Relaxed structures from a DFT study of these cases:
- C on O's site with added F near the interface of amorphous Al2O3 on amorphous InGaZnO4
- C on O's site near the interface of amorphous Al2O3 on amorphous InGaZnO4

They can include metastable forms and reference structures, such as a clean host or a free molecule. Learned potentials proposed many of the starting structures, and made any amorphous part.

A periodic cell (Al52CGa20In20O157Zn20, charge +4), relaxed in r2SCAN:
270
Lattice="11 0 0 0 11 0 0 0 25.6374" pbc="T T T"
Ga 8.203 3.613 0.345
O 7.535 9.399 0.283
O 0.334 9.845 0.327
In 2.474 3.804 0.395
Zn 3.507 0.45 0.641
Zn 6.857 0.164 0.677
O 5.679 7.107 0.686
Ga 5.67 5.208 0.936
O 8.926 5.24 1.042
In 10.9 6.077 0.962
In 9.412 9.055 1.018
In 3.567 7.416 1.086
O 5.876 3.119 1.165
O 1.41 7.588 1.192
O 3.795 5.198 1.37
O 3.019 2.119 1.592
Zn 10.806 2.819 1.647
O 3.377 9.743 1.637
O 0.336 0.925 1.807
O 8.886 2.678 1.862
Zn 1.494 9.47 1.918
O 0.871 4.435 2.036
O 9.761 7.474 2.427
O 6.038 0.312 2.515
O 8.879 10.383 2.634
Ga 6.042 2.16 2.654
Zn 8.32 5.768 2.719
O 6.188 5.297 2.804
O 4.232 7.5 3.108
Ga 10.427 0.163 3.183
Zn 4.334 4.659 3.236
Ga 2.85 1.932 3.369
In 4.406 9.74 3.462
O 0.484 9.598 3.652
O 4.59 2.697 3.808
Zn 8.902 2.805 3.789
Ga 1.093 4.722 3.821
Ga 10.632 7.915 3.97
O 3.085 0.326 4.176
O 7.105 2.217 4.21
O 0.976 6.596 4.199
In 6.087 6.979 4.205
O 6.206 9.028 4.202
In 7.474 10.65 4.232
O 1.666 2.963 4.335
O 10.227 4.19 4.424
Zn 2.896 7.081 4.396
O 8.065 6.296 4.504
O 10.058 1.258 4.605
O 3.003 5.126 4.579
Zn 1.759 10.248 5.093
O 3.092 8.851 5.153
Ga 5.473 1.927 5.324
Zn 0.123 2.648 5.56
O 8.82 9.993 5.75
O 6.162 0.338 5.824
O 10.269 7.59 5.773
In 9.504 5.494 5.858
O 6.547 4.252 6.005
O 5.069 6.899 6.099
In 2.694 3.979 6.324
Zn 0.968 6.784 6.43
O 4.195 2.387 6.547
In 9.859 0.466 6.811
O 0.598 4.95 6.812
O 0.839 10.598 6.756
In 4.147 8.576 6.93
O 1.452 2.407 7.039
O 9.61 2.621 7.002
C 7.132 4.115 6.969
In 8.68 8.357 7.048
Zn 2.79 0.979 7.319
O 8.469 6.251 7.447
O 2.016 7.825 7.617
Zn 5.293 6.009 7.731
O 4.039 10.507 7.7
O 3.953 4.637 7.886
O 6.836 8.826 7.912
In 6.27 10.894 7.893
Ga 0.964 9.32 8.086
O 8.398 0.274 8.376
O 6.15 2.012 8.501
Ga 4.5 2.93 8.464
O 10.243 8.801 8.548
In 8.218 2.43 8.617
In 0.225 3.424 8.551
O 4.347 8.165 9.063
O 10.795 1.288 9.198
O 3.237 1.74 9.171
Zn 8.268 5.589 9.264
O 6.212 5.951 9.403
Zn 2.385 7.081 9.408
O 9.304 3.982 9.54
O 1.927 9.967 9.501
Ga 3.8 9.886 9.712
Zn 1.528 0.837 9.858
O 1.654 4.046 9.919
In 6.438 8.217 9.872
O 5.592 10.504 9.989
Ga 10.135 7.925 10.23
O 4.773 3.444 10.339
In 9.477 0.218 10.449
O 0.623 6.886 10.369
O 8.398 7.216 10.362
Zn 5.967 1.519 10.576
O 7.952 1.706 10.642
Ga 4.981 5.224 10.66
O 3.46 6.349 10.764
Ga 2.932 2.992 10.9
O 9.895 9.402 11.333
O 2.124 1.469 11.538
In 1.258 5.29 11.668
O 3.528 9.383 11.674
In 9.16 2.997 11.765
Ga 4.346 7.496 12.033
O 6.006 8.508 12.008
O 5.582 5.98 12.23
Zn 7.681 6.439 12.193
O 5.198 1.272 12.291
O 10.957 3.718 12.297
O 2.964 4.173 12.346
O 10.146 1.037 12.353
O 8.123 4.64 12.425
Zn 5.162 10.371 12.392
Ga 0.936 1.309 12.89
Ga 9.904 9.061 13.179
Ga 2.335 9.152 13.215
O 8.404 7.889 13.305
O 3.248 7.433 13.449
O 0.597 8.305 13.398
Zn 4.292 4.754 13.543
Ga 6.001 2.022 13.717
O 7.88 2.207 13.71
O 0.658 5.637 13.673
O 1.575 10.793 13.74
Ga 6.803 8.525 13.923
O 5.92 3.825 14.015
Al 0.059 4.033 14.119
Al 7.75 4.121 14.083
O 6.317 10.271 14.091
O 0.783 2.397 14.327
Al 0.662 7.045 14.669
O 9.576 10.07 14.658
In 9.328 1.152 14.873
O 9.416 3.848 14.863
O 7.476 5.674 15.004
O 3.18 9.32 15.003
O 5.729 7.667 15.225
O 4.136 5.753 15.287
Al 3.659 7.585 15.305
O 5.354 1.498 15.394
Al 1.99 10.52 15.499
O 3.082 3.449 15.719
O 2.007 6.84 15.737
O 10.234 7.323 15.652
Al 6.199 10.983 15.721
Al 5.835 5.778 15.814
Al 1.41 2.541 16.05
O 0.687 4.285 15.983
Al 8.656 6.572 16.044
Al 2.455 5.096 16.057
O 7.839 0.375 16.249
O 2.286 1.04 16.243
Al 9.872 9.069 16.206
O 8.161 8.332 16.277
O 0.583 9.714 16.272
Al 4.604 2.826 16.386
O 10.53 1.919 16.52
Al 9.802 3.622 16.686
O 5.747 4.179 16.737
O 5.55 9.784 16.807
Al 6.53 8.267 16.957
O 8.068 2.873 17.244
O 8.941 5.205 17.175
O 3.967 7.705 17.276
O 6.677 6.442 17.354
Al 7.269 4.396 17.612
O 2.81 10.248 17.7
Al 7.884 1.22 17.802
O 2.522 5.227 17.828
O 4.31 2.026 17.911
Al 4.221 9.338 17.869
O 1.559 2.617 18.006
Al 1.088 9.656 17.972
Al 2.674 1.109 18.107
Al 2.731 6.902 18.311
O 10.143 9.157 18.31
O 10.35 3.572 18.478
O 1.389 8.024 18.504
O 6.469 0.576 18.644
Al 10.889 1.813 18.59
O 9.316 0.857 18.749
Al 1.173 4.322 18.66
O 6.747 8.533 18.726
O 0.875 0.22 18.772
O 0.164 5.812 18.864
Al 9.481 5.122 19.145
Al 7.218 6.823 19.162
Al 10.718 7.515 19.157
O 7.487 4.813 19.316
O 8.97 6.915 19.259
Al 5.126 1.581 19.46
Al 9.477 10.309 19.575
O 4.561 9.37 19.654
Al 6.381 10.008 19.794
O 3.359 0.963 19.867
O 3.441 6.744 19.931
O 0.438 1.904 20.375
O 1.841 4.219 20.373
O 5.966 6.42 20.377
O 6.021 2.841 20.458
O 8.007 10.175 20.484
Al 0.972 0.199 20.656
Al 4.834 7.779 20.746
Al 6.207 4.651 20.795
O 2.119 9.798 20.844
O 5.579 0.394 20.883
O 9.796 4.814 20.867
O 0.108 7.63 20.902
Al 3.781 10.559 20.915
Al 2.925 5.467 21.048
O 10.464 10.323 21.001
Al 1.196 2.972 21.482
O 6.179 8.813 21.489
O 4.37 4.594 21.659
Al 10.963 5.986 21.656
Al 1.692 8.21 21.733
Al 6.615 1.68 21.813
O 3.589 8.145 22.037
O 1.719 6.254 22.092
Al 7.606 9.621 22.114
O 8.305 2.293 22.26
Al 9.045 4.099 22.336
O 7.292 4.809 22.281
O 0.965 0.483 22.484
O 2.609 2.51 22.558
O 0.039 3.618 22.622
O 3.856 10.945 22.747
Al 10.618 10.224 22.809
Al 4.126 3.364 22.911
O 7.006 0.09 23.029
O 9.072 9.062 22.966
O 5.596 2.372 23.132
O 9.842 5.956 23.052
Al 2.431 0.849 23.279
O 0.798 8.871 23.264
Al 4.154 7.84 23.648
Al 6.649 5.693 23.673
O 5.091 6.401 23.687
Al 9.284 7.45 23.73
Al 5.345 10.774 23.711
Al 8.68 1.635 23.882
O 10.005 0.458 24.23
O 7.618 7.106 24.232
O 9.236 3.469 24.345
Al 0.011 3.795 24.33
O 5.344 9.079 24.27
O 4.056 3.431 24.7
O 2.832 7.966 24.796
O 2.111 0.493 24.944
Al 5.685 2.547 25.007
Al 1.069 8.38 24.989
O 6.665 4.527 25.071
O 0.979 5.049 25.076
O 5.173 0.726 25.241
O 7.49 1.844 25.224
O 10.299 7.652 25.19
Al 6.536 8.141 25.196
O 0.536 2.511 25.433
Al 0.426 0.668 25.535

A periodic cell (Al52CGa20In20O157Zn20, charge +4), relaxed in r2SCAN:
270
Lattice="11 0 0 0 11 0 0 0 25.6374" pbc="T T T"
Ga 8.4 3.705 0.072
O 0.424 10.18 0.198
In 2.501 3.806 0.283
O 7.553 9.471 0.29
Zn 6.841 0.248 0.676
O 5.697 7.074 0.706
Zn 3.617 0.663 0.825
O 9.185 5.293 0.848
Ga 5.741 5.134 1.048
In 9.477 9.265 0.983
In 3.586 7.418 1.072
O 5.755 3.122 1.19
In 0.079 6.191 1.18
O 1.441 7.825 1.186
Zn 10.899 2.927 1.437
O 3.838 5.207 1.385
O 9.019 2.66 1.476
O 3.363 9.917 1.71
O 2.981 2.386 1.799
Zn 1.481 9.764 1.841
O 0.951 4.436 2.214
O 5.765 0.378 2.337
O 0.528 1.268 2.389
O 9.578 7.648 2.453
Zn 8.54 5.894 2.618
O 8.944 10.591 2.555
O 6.645 5.36 2.694
Ga 5.848 2.213 2.757
Zn 3.638 4.324 3.103
O 4.12 7.468 3.11
Ga 1.991 1.947 3.288
Zn 8.688 3.117 3.287
Ga 10.391 0.284 3.377
In 4.411 9.748 3.48
O 0.504 9.72 3.589
O 6.306 8.965 3.72
O 7.354 1.969 3.82
O 0.784 6.759 3.795
O 4.536 2.803 3.939
O 9.706 4.611 3.885
In 6.023 6.944 3.921
Ga 10.556 8.096 3.949
In 7.282 10.822 3.903
Ga 0.706 4.853 4.051
O 2.864 0.569 4.242
Zn 2.627 7.096 4.262
O 1.212 3.015 4.649
O 2.783 5.165 4.633
O 7.954 6.58 4.866
O 10.152 0.848 5.082
O 3.08 8.857 5.09
Zn 1.724 10.229 5.121
O 5.574 0.256 5.242
Ga 4.246 1.471 5.191
O 6.33 4.001 5.297
O 10.231 8.413 5.768
O 7.907 9.98 5.771
In 9.173 5.105 5.866
Zn 10.718 2.482 5.961
O 0.381 5.226 6.049
O 5.507 7.095 6.178
In 2.297 4.094 6.418
C 6.455 4.316 6.37
In 7.834 7.925 6.438
O 8.948 3.169 6.509
In 9.786 10.428 6.564
O 3.472 2.199 6.666
Zn 0.139 6.977 6.847
In 4.03 8.424 6.89
O 1.002 10.695 6.893
In 6.449 10.857 7.219
O 4.341 10.418 7.414
O 0.883 2.844 7.527
O 9.091 6.459 7.491
Zn 5.329 5.762 7.575
O 1.827 7.765 7.587
Zn 2.002 1.242 7.672
O 3.925 4.488 7.757
O 8.606 0.437 7.996
O 7.072 8.964 8.068
O 6.107 1.888 8.182
Ga 1.073 9.358 8.168
In 8.154 2.475 8.306
Ga 4.377 2.717 8.366
O 10.313 9.163 8.689
O 4.332 8.259 9.008
O 3.309 1.286 9.208
Zn 8.35 5.657 9.16
Ga 4.015 10.299 9.241
O 6.232 5.952 9.287
O 9.167 3.913 9.427
Zn 2.494 7.501 9.54
O 2.179 9.801 9.547
In 0.185 3.26 9.579
O 0.034 1.153 9.677
In 6.385 8.252 9.855
In 9.398 10.934 9.944
O 2.019 3.937 10.095
O 5.609 10.505 10.132
O 4.806 3.366 10.199
Ga 10.154 7.934 10.203
O 0.685 6.934 10.316
Zn 1.671 0.437 10.391
O 8.034 1.511 10.426
O 8.446 7.193 10.354
Zn 6.067 1.414 10.456
Ga 5.009 5.201 10.556
O 3.48 6.379 10.755
Ga 3.204 2.879 11.218
O 9.928 9.444 11.309
In 1.613 5.413 11.628
O 2.253 1.437 11.831
In 8.978 2.688 11.872
O 10.859 3.671 11.863
O 3.464 9.335 11.923
O 5.992 8.501 11.973
O 5.648 5.963 12.113
Zn 7.728 6.344 12.125
Ga 4.34 7.546 12.053
O 5.153 1.413 12.187
Zn 5.071 10.438 12.274
O 8.149 4.528 12.409
O 3.18 4.211 12.464
O 10.166 1.132 12.83
Ga 9.894 8.985 13.106
Ga 1.002 1.276 13.166
O 8.377 7.842 13.24
O 0.612 8.224 13.372
Ga 2.321 9.114 13.357
O 0.651 5.539 13.507
O 3.321 7.236 13.511
Zn 4.449 4.998 13.591
Ga 5.911 2.087 13.688
O 7.798 2.183 13.716
Al 10.944 3.962 13.675
Ga 6.764 8.522 13.815
O 6.271 10.278 14.013
O 1.509 10.728 13.961
O 5.938 3.869 14.085
Al 7.774 4.11 14.098
O 1.043 2.726 14.255
Al 0.678 6.899 14.583
O 9.556 9.955 14.59
In 9.31 1.059 14.839
O 9.514 3.873 14.753
O 7.512 5.639 15.035
O 3.126 9.209 15.09
O 5.806 7.674 15.226
O 5.337 1.492 15.362
O 4.214 5.732 15.441
Al 3.682 7.509 15.355
O 10.245 7.206 15.537
O 1.999 6.731 15.684
Al 1.984 10.425 15.717
Al 6.188 10.969 15.653
O 3.1 3.436 15.825
Al 5.912 5.739 15.911
Al 9.9 8.951 16.018
Al 1.404 2.567 16.061
Al 8.693 6.498 16.08
O 7.839 0.294 16.219
Al 2.506 5.067 16.151
O 2.238 1.036 16.271
O 10.574 1.911 16.342
Al 4.638 2.813 16.408
O 0.729 4.282 16.437
O 8.274 8.269 16.374
O 0.49 9.651 16.417
Al 9.911 3.6 16.671
O 5.82 4.125 16.821
O 5.558 9.792 16.792
Al 6.595 8.291 16.942
O 8.146 2.769 17.178
O 8.965 5.127 17.184
O 3.972 7.709 17.28
O 6.722 6.466 17.384
Al 7.372 4.255 17.654
O 2.736 10.187 17.654
Al 7.963 1.135 17.778
Al 4.216 9.349 17.845
O 4.314 1.931 17.879
O 2.629 5.254 17.897
Al 2.655 1.07 18.127
O 1.544 2.534 18.13
Al 0.986 9.583 18.134
Al 2.797 6.913 18.364
Al 1.17 4.332 18.509
O 10.302 3.479 18.579
O 1.428 7.962 18.623
O 6.539 0.55 18.66
O 6.83 8.561 18.718
O 10.238 9.083 18.656
O 9.382 0.813 18.782
Al 10.943 1.808 18.808
O 0.902 0.19 18.93
O 0.139 5.737 18.95
Al 7.268 6.84 19.143
Al 9.497 5.027 19.318
Al 10.739 7.43 19.34
Al 5.126 1.512 19.405
O 7.534 4.697 19.354
O 8.986 6.818 19.395
O 4.595 9.359 19.628
Al 9.534 10.309 19.707
Al 6.446 9.992 19.797
O 3.41 0.864 19.854
O 3.542 6.777 19.947
O 1.943 4.257 20.269
O 6.019 6.415 20.33
O 5.946 2.833 20.374
O 0.499 1.892 20.606
O 8.047 10.173 20.564
Al 6.163 4.655 20.733
Al 4.889 7.769 20.741
Al 1.018 0.2 20.804
O 5.62 0.355 20.887
Al 3.831 10.475 20.948
Al 3.003 5.48 20.998
O 2.123 9.825 20.995
O 9.766 4.715 21.091
O 0.158 7.478 21.065
O 10.497 10.401 21.159
Al 1.43 3.064 21.451
O 6.223 8.777 21.471
O 4.431 4.6 21.601
Al 6.506 1.716 21.688
Al 1.744 8.15 21.815
Al 0.171 5.774 21.872
O 3.683 8.239 22.033
O 8.197 2.152 22.147
O 1.948 6.302 22.137
Al 7.642 9.508 22.143
Al 8.755 3.892 22.285
O 7.189 4.775 22.273
O 2.818 2.397 22.392
O 0.673 4.053 22.634
O 3.97 10.874 22.771
O 1.007 0.453 22.913
Al 4.205 3.389 22.862
Al 10.577 10.075 22.881
O 9.097 8.92 22.971
O 5.637 2.365 23.093
O 7.089 10.975 23.133
Al 2.66 0.88 23.315
O 0.832 8.827 23.31
O 10.231 5.981 23.384
Al 4.202 7.841 23.647
Al 8.363 1.235 23.704
Al 6.644 5.689 23.706
O 5.093 6.379 23.652
Al 5.4 10.722 23.794
Al 9.384 7.396 23.882
O 9.272 3.647 24.011
O 9.841 0.352 24.067
Al 10.975 4.278 24.201
O 7.67 7.06 24.279
O 5.421 9.03 24.301
O 4.103 3.48 24.633
Al 0.522 0.839 24.798
O 2.891 8.028 24.803
O 2.344 0.868 25.015
Al 5.731 2.602 25.011
Al 1.125 8.481 25.046
O 7.492 1.892 25.104
O 6.709 4.503 25.081
O 5.192 0.776 25.22
O 0.439 2.638 25.193
O 1.095 5.188 25.246
O 10.346 7.835 25.317
Al 6.606 8.129 25.275

A periodic cell (Al52CGa20In20O157Zn20, charge +4), relaxed in r2SCAN:
270
Lattice="11 0 0 0 11 0 0 0 25.6374" pbc="T T T"
Ga 8.342 3.607 0.216
O 7.552 9.427 0.291
O 0.31 9.912 0.336
In 2.551 3.888 0.384
Zn 3.566 0.464 0.638
Zn 6.857 0.184 0.655
O 5.713 7.115 0.7
O 8.996 5.258 0.87
Ga 5.782 5.232 0.985
In 10.946 6.113 1.035
In 3.578 7.424 1.12
In 9.41 9.06 1.06
O 5.909 3.168 1.226
O 1.406 7.668 1.16
O 3.906 5.216 1.434
O 3.073 2.182 1.536
Zn 10.964 2.902 1.642
O 9.071 2.647 1.66
O 3.361 9.783 1.664
O 0.515 0.996 1.857
Zn 1.487 9.552 1.903
O 0.915 4.509 2.166
O 5.833 0.276 2.378
O 9.656 7.44 2.514
Zn 8.424 5.627 2.649
O 8.943 10.482 2.588
Ga 5.98 2.1 2.676
O 6.413 5.413 2.899
O 4.299 7.518 3.129
Ga 10.467 0.278 3.169
Ga 2.745 2.04 3.274
Zn 4.464 4.67 3.275
In 4.517 9.719 3.384
Zn 8.871 2.776 3.581
O 0.513 9.706 3.657
O 4.574 2.695 3.835
O 1.194 6.814 3.819
Ga 1.259 4.944 3.935
Ga 10.768 7.945 3.916
O 7.27 1.888 3.97
O 9.402 4.577 4.002
O 6.377 9.055 4.02
In 7.496 10.771 4.189
O 3.225 0.512 4.267
O 1.633 3.014 4.345
In 6.099 7.061 4.309
Zn 2.98 7.158 4.503
O 10.148 1.393 4.613
O 3.124 5.159 4.572
O 3.183 9.01 5.109
Zn 1.796 10.312 5.064
Ga 4.681 1.394 5.252
Zn 0.094 2.814 5.619
O 10.255 7.562 5.631
O 6.345 3.838 5.669
O 7.589 6.662 5.724
O 8.802 10.085 5.723
O 5.956 0.239 5.751
O 0.608 4.94 5.847
In 9.291 5.454 5.802
O 4.791 6.928 6.061
In 2.687 4.001 6.284
O 3.882 2.236 6.625
C 6.913 4.048 6.621
In 9.836 0.523 6.779
In 8.596 8.291 6.811
O 0.911 10.712 6.778
Zn 0.451 6.626 6.954
In 3.982 8.589 6.986
O 9.56 2.678 7.051
O 1.314 2.624 7.175
Zn 2.496 0.989 7.491
Zn 5.345 5.975 7.577
O 1.855 7.766 7.622
O 9.587 6.125 7.736
O 4.004 4.585 7.816
O 3.944 10.523 7.766
In 6.23 10.863 7.827
O 6.879 8.809 7.895
Ga 0.9 9.349 8.064
O 8.343 0.334 8.323
O 6.053 1.984 8.456
Ga 4.402 2.871 8.464
O 10.17 8.872 8.481
In 8.075 2.446 8.595
In 0.111 3.214 8.799
O 4.326 8.168 9.073
O 10.832 1.122 9.227
Zn 8.409 5.592 9.224
O 6.284 5.918 9.245
O 3.144 1.718 9.266
Zn 2.355 7.191 9.479
O 1.895 9.853 9.526
O 9.217 3.869 9.636
Ga 3.805 9.897 9.714
In 6.445 8.208 9.838
O 1.596 4.055 9.945
O 5.613 10.485 9.953
Zn 1.513 0.664 10.063
Ga 10.098 7.934 10.139
O 4.722 3.447 10.32
O 8.377 7.196 10.341
In 9.37 0.167 10.403
O 0.583 6.892 10.363
Ga 5.017 5.238 10.523
Zn 5.904 1.463 10.563
O 7.874 1.659 10.634
O 3.484 6.335 10.718
Ga 2.893 3.005 10.934
O 9.861 9.376 11.294
O 2.1 1.488 11.627
In 1.168 5.274 11.679
O 3.512 9.404 11.669
In 9.078 2.916 11.824
Ga 4.357 7.466 11.999
O 5.99 8.504 11.993
O 5.614 5.954 12.123
Zn 7.691 6.417 12.173
O 10.107 0.977 12.303
O 5.164 1.252 12.297
O 10.909 3.649 12.31
O 2.896 4.192 12.373
Zn 5.137 10.351 12.431
O 8.139 4.629 12.463
Ga 0.863 1.276 12.924
Ga 9.888 9.056 13.145
Ga 2.322 9.139 13.217
O 8.389 7.882 13.29
O 3.266 7.427 13.42
O 0.58 8.289 13.383
Zn 4.298 4.763 13.49
Ga 5.979 2.011 13.714
O 7.864 2.181 13.717
O 0.535 5.622 13.656
O 1.535 10.765 13.762
Ga 6.792 8.507 13.923
O 5.903 3.817 14.001
Al 0 4.003 14.135
Al 7.726 4.12 14.108
O 6.304 10.255 14.105
O 0.668 2.337 14.37
O 9.564 10.06 14.64
Al 0.62 7.025 14.652
In 9.322 1.146 14.92
O 9.37 3.814 14.907
O 7.454 5.67 15.02
O 3.152 9.297 15.002
O 5.716 7.66 15.231
O 4.13 5.734 15.269
Al 3.647 7.566 15.292
O 5.349 1.491 15.398
Al 1.959 10.488 15.528
O 3.056 3.424 15.721
O 1.991 6.813 15.681
O 10.208 7.305 15.651
Al 6.191 10.975 15.735
Al 5.817 5.773 15.833
O 0.671 4.271 15.971
Al 2.442 5.08 16.04
Al 1.375 2.525 16.073
Al 8.636 6.554 16.072
Al 9.852 9.048 16.177
O 7.833 0.358 16.275
O 2.247 1.021 16.253
O 8.15 8.325 16.289
O 0.543 9.695 16.305
Al 4.583 2.814 16.392
O 10.504 1.909 16.576
Al 9.763 3.604 16.733
O 5.729 4.17 16.75
O 5.532 9.776 16.817
Al 6.52 8.265 16.973
O 8.915 5.19 17.201
O 8.041 2.856 17.282
O 3.946 7.694 17.268
O 6.665 6.441 17.37
Al 7.248 4.384 17.641
O 2.772 10.218 17.696
Al 7.88 1.201 17.835
O 2.507 5.234 17.807
O 4.284 1.995 17.907
Al 4.198 9.328 17.873
O 1.545 2.612 18.021
Al 1.043 9.627 18.016
Al 2.645 1.081 18.116
Al 2.731 6.893 18.327
O 10.156 9.129 18.393
O 10.329 3.557 18.514
O 1.381 7.995 18.544
Al 10.881 1.811 18.633
O 6.456 0.561 18.659
Al 1.178 4.324 18.662
O 6.761 8.534 18.737
O 0.869 0.219 18.801
O 9.311 0.848 18.788
O 0.146 5.777 18.894
Al 9.473 5.092 19.225
Al 7.222 6.824 19.181
O 7.464 4.803 19.344
O 8.966 6.884 19.323
Al 10.721 7.472 19.252
Al 5.098 1.558 19.457
Al 9.487 10.299 19.611
O 4.566 9.367 19.655
Al 6.387 10.003 19.813
O 3.353 0.923 19.872
O 3.464 6.753 19.934
O 1.924 4.236 20.336
O 0.47 1.921 20.423
O 5.975 2.847 20.43
O 5.965 6.436 20.386
O 8.013 10.175 20.503
Al 0.982 0.198 20.69
Al 6.159 4.662 20.789
Al 4.844 7.793 20.758
O 5.585 0.392 20.904
O 9.768 4.737 20.947
O 2.101 9.773 20.855
Al 3.768 10.516 20.937
O 0.124 7.503 20.991
O 10.473 10.322 21.037
Al 2.965 5.489 21.063
Al 1.332 2.987 21.461
O 6.193 8.829 21.502
O 4.399 4.604 21.663
Al 6.593 1.705 21.765
Al 0.061 5.794 21.812
Al 1.688 8.172 21.767
O 3.616 8.195 22.041
Al 7.636 9.608 22.13
O 8.268 2.298 22.193
O 1.823 6.274 22.154
O 7.213 4.83 22.295
Al 8.886 4.117 22.363
O 0.994 0.476 22.513
O 2.716 2.446 22.512
O 0.441 3.942 22.609
Al 10.637 10.214 22.84
O 3.884 10.915 22.76
Al 4.168 3.364 22.906
O 9.092 9.044 22.98
O 7.089 0.111 23.06
O 5.628 2.374 23.126
O 9.844 5.918 23.137
Al 2.472 0.83 23.291
O 0.817 8.87 23.294
Al 6.615 5.73 23.696
O 5.066 6.434 23.706
Al 4.164 7.893 23.662
Al 5.387 10.81 23.707
Al 8.611 1.526 23.786
Al 9.301 7.439 23.765
O 10.003 0.459 24.194
O 9.309 3.457 24.152
O 7.612 7.126 24.23
Al 0.073 3.89 24.287
O 5.379 9.116 24.28
O 4.103 3.482 24.687
O 2.864 8.021 24.83
O 2.143 0.509 24.96
Al 5.733 2.613 25.021
Al 1.081 8.415 25.023
O 6.695 4.524 25.063
O 5.202 0.78 25.217
O 7.515 1.893 25.18
O 1.03 5.098 25.157
O 10.3 7.686 25.232
Al 6.556 8.167 25.213
O 0.559 2.558 25.374
Al 0.449 0.723 25.516
